Relaxed surfaces of ZrSnPt (F-43m)

Miller indices refer to the conventional cell with roughly a = 6.3 Å. A slab's termination, or an adsorbate's site, needn't be the most stable one. Unless it was free, the lattice is the bulk crystal's, which may come from another functional.

A (100) slab (6 Pt, 6 Sn and 6 Zr atoms), relaxed in RPBE:
18
Lattice="6.4503 0 0 0 6.4503 0 0 0 24.6755" pbc="T T F"
Pt 1.613 4.838 7.845
Sn 3.357 0.13 8.973
Sn 6.319 3.095 8.973
Zr 6.44 0.013 9.189
Zr 3.236 3.212 9.189
Pt 1.613 1.613 10.762
Pt 4.838 4.838 10.763
Zr 3.223 0 12.338
Sn 6.446 0 12.338
Zr 0.002 3.225 12.338
Sn 3.23 3.225 12.338
Pt 4.838 1.613 13.912
Pt 1.613 4.838 13.914
Zr 3.236 3.238 15.487
Zr 6.44 6.437 15.487
Sn 6.319 3.355 15.702
Sn 3.357 6.32 15.702
Pt 1.613 1.613 16.83

A (100) slab with H added as an adsorbate (1 H, 6 Pt, 6 Sn and 6 Zr atoms), relaxed in RPBE with the first 11 atoms held:
19
Lattice="6.4503 0 0 0 6.4503 0 0 0 24.6755" pbc="T T F"
Pt 1.613 4.838 6.595
Sn 3.357 0.13 7.723
Sn 6.319 3.095 7.723
Zr 6.44 0.013 7.939
Zr 3.236 3.212 7.939
Pt 1.613 1.613 9.512
Pt 4.838 4.838 9.513
Zr 3.223 0 11.088
Sn 6.446 0 11.088
Zr 0.002 3.225 11.088
Sn 3.23 3.225 11.088
Pt 4.828 1.619 12.665
Pt 1.619 4.828 12.666
Zr 3.241 3.244 14.249
Zr 6.396 6.394 14.296
Sn 6.36 3.315 14.405
Sn 3.315 6.361 14.405
Pt 1.564 1.564 15.586
H 0.358 0.359 16.266

A (100) slab with H added as an adsorbate (1 H, 6 Pt, 6 Sn and 6 Zr atoms), relaxed in RPBE with the first 11 atoms held:
19
Lattice="6.4503 0 0 0 6.4503 0 0 0 24.6755" pbc="T T F"
Pt 1.613 4.838 6.595
Sn 3.357 0.13 7.723
Sn 6.319 3.095 7.723
Zr 6.44 0.013 7.939
Zr 3.236 3.212 7.939
Pt 1.613 1.613 9.512
Pt 4.838 4.838 9.513
Zr 3.223 0 11.088
Sn 6.446 0 11.088
Zr 0.002 3.225 11.088
Sn 3.23 3.225 11.088
Pt 4.838 1.613 12.666
Pt 1.613 4.838 12.667
Zr 0.063 0.061 14.265
Zr 3.162 3.164 14.265
Sn 6.34 3.335 14.431
Sn 3.335 6.34 14.431
Pt 1.613 1.613 15.761
H 1.613 1.613 17.399
